Relaxed structures: AlAs0.9375Sb0.0625/Al0.5Ga0.5As0.875Sb0.125 on InP(001)

Each layer is strained to the substrate's lattice, and an alloy is one quasirandom cell.

Bulk Al0.5Ga0.5As0.875Sb0.125, strained in its (001) plane (8 Al, 14 As, 8 Ga and 2 Sb atoms), relaxed in r2SCAN+rVV10:
32
Lattice="8.3226 0 0 0 8.3226 0 0 0 11.1165" pbc="T T T"
Ga 4.074 4.167 0.626
Ga 0.097 4.259 0.69
Ga 4.15 8.314 0.692
Al 0.007 8.223 0.775
As 2.098 4.177 2.114
Sb 6.232 4.175 2.109
As 2.096 8.307 2.115
As 6.225 8.305 2.108
Al 2.083 2.076 3.483
Ga 2.102 6.245 3.498
Al 6.242 1.98 3.557
Al 6.229 6.339 3.58
As 0.017 2.064 4.892
As 4.145 2.066 4.888
As 0.02 6.257 4.896
As 4.146 6.259 4.893
Ga 4.159 4.181 6.234
Al 0 4.162 6.25
Al 0.017 8.321 6.274
Al 4.144 8.309 6.256
As 2.096 4.173 7.611
As 6.226 4.177 7.613
As 2.095 8.309 7.607
As 6.226 8.306 7.611
Ga 2.165 2.067 8.937
Al 6.139 2.082 8.947
Ga 6.235 6.24 9.028
Ga 2.089 6.257 8.999
Sb 0.014 2.072 10.398
As 4.141 2.068 10.396
As 0.02 6.262 10.39
As 4.142 6.253 10.394

A superlattice of the two layers (36 Al, 44 As, 12 Ga and 4 Sb atoms), relaxed in r2SCAN:
96
Lattice="8.3226 0 0 0 8.3226 0 0 0 33.1978" pbc="T T T"
Al 4.135 0.008 0.739
Al 0.004 4.159 0.689
Al 4.16 4.151 0.701
Al 0.029 8.32 0.728
As 2.081 0 2.115
As 2.082 4.16 2.066
As 6.243 4.161 2.057
As 6.243 8.321 2.066
Al 2.087 2.09 3.443
Al 6.237 2.081 3.425
Al 6.242 6.239 3.435
Al 2.082 6.231 3.452
As 4.166 2.084 4.812
As 8.319 2.084 4.77
As 4.165 6.238 4.815
As 8.319 6.238 4.808
Al 8.322 0.023 6.143
Al 8.32 4.138 6.148
Al 4.162 0 6.18
Al 4.164 4.16 6.185
As 2.06 0.02 7.528
As 6.262 0.02 7.527
As 2.061 4.142 7.528
As 6.262 4.141 7.528
Al 2.071 2.081 8.936
Al 6.251 2.083 8.932
Al 1.979 6.242 8.857
Al 6.343 6.24 8.852
As 4.164 2.085 10.306
As 8.318 2.084 10.315
Sb 4.165 6.239 10.317
As 8.319 6.239 10.323
Al 8.313 0.009 11.689
Al 8.321 4.153 11.705
Al 4.171 0.104 11.771
Al 4.162 4.059 11.786
As 2.06 0.021 13.067
As 6.263 0.021 13.115
As 2.061 4.141 13.11
As 6.261 4.141 13.12
Al 2.079 6.265 14.426
Al 2.052 2.058 14.465
Al 6.27 2.081 14.506
Al 6.243 6.243 14.465
As 4.14 2.063 15.811
As 0.021 6.265 15.813
As 4.141 6.261 15.805
As 0.022 2.062 15.861
Ga 4.151 0 17.229
Ga 0.09 4.176 17.167
Ga 4.072 4.163 17.154
Al 0.01 8.316 17.239
As 2.079 0.002 18.62
As 6.245 0.001 18.612
As 2.082 4.16 18.618
Sb 6.24 4.162 18.616
Al 2.082 2.075 20.005
Ga 2.079 6.246 19.991
Al 6.242 1.981 20.079
Al 6.248 6.344 20.069
As 0.017 2.065 21.415
As 4.145 2.067 21.407
As 0.017 6.258 21.415
As 4.146 6.264 21.374
Ga 4.158 4.191 22.74
Al 0.017 -0.001 22.794
Al 0.001 4.164 22.769
Al 4.143 8.304 22.764
As 2.098 4.175 24.128
As 6.223 4.178 24.128
As 2.098 8.307 24.127
As 6.224 8.306 24.126
Ga 2.166 2.067 25.461
Al 6.138 2.083 25.466
Ga 6.234 6.24 25.544
Ga 2.089 6.255 25.525
Sb 0.012 2.073 26.928
As 4.143 2.068 26.919
As 0.018 6.261 26.916
As 4.145 6.251 26.918
Ga 4.078 4.166 28.27
Ga 0.096 4.264 28.343
Ga 4.15 8.312 28.334
Al 0.006 8.22 28.421
As 2.104 4.178 29.763
Sb 6.229 4.177 29.768
As 2.097 8.301 29.76
As 6.223 8.298 29.758
Al 2.084 2.07 31.124
Al 6.243 1.972 31.205
Ga 2.116 6.246 31.159
Al 6.218 6.343 31.244
As 0.023 2.058 32.533
As 4.143 2.06 32.537
As 0.022 6.259 32.544
As 4.146 6.26 32.59
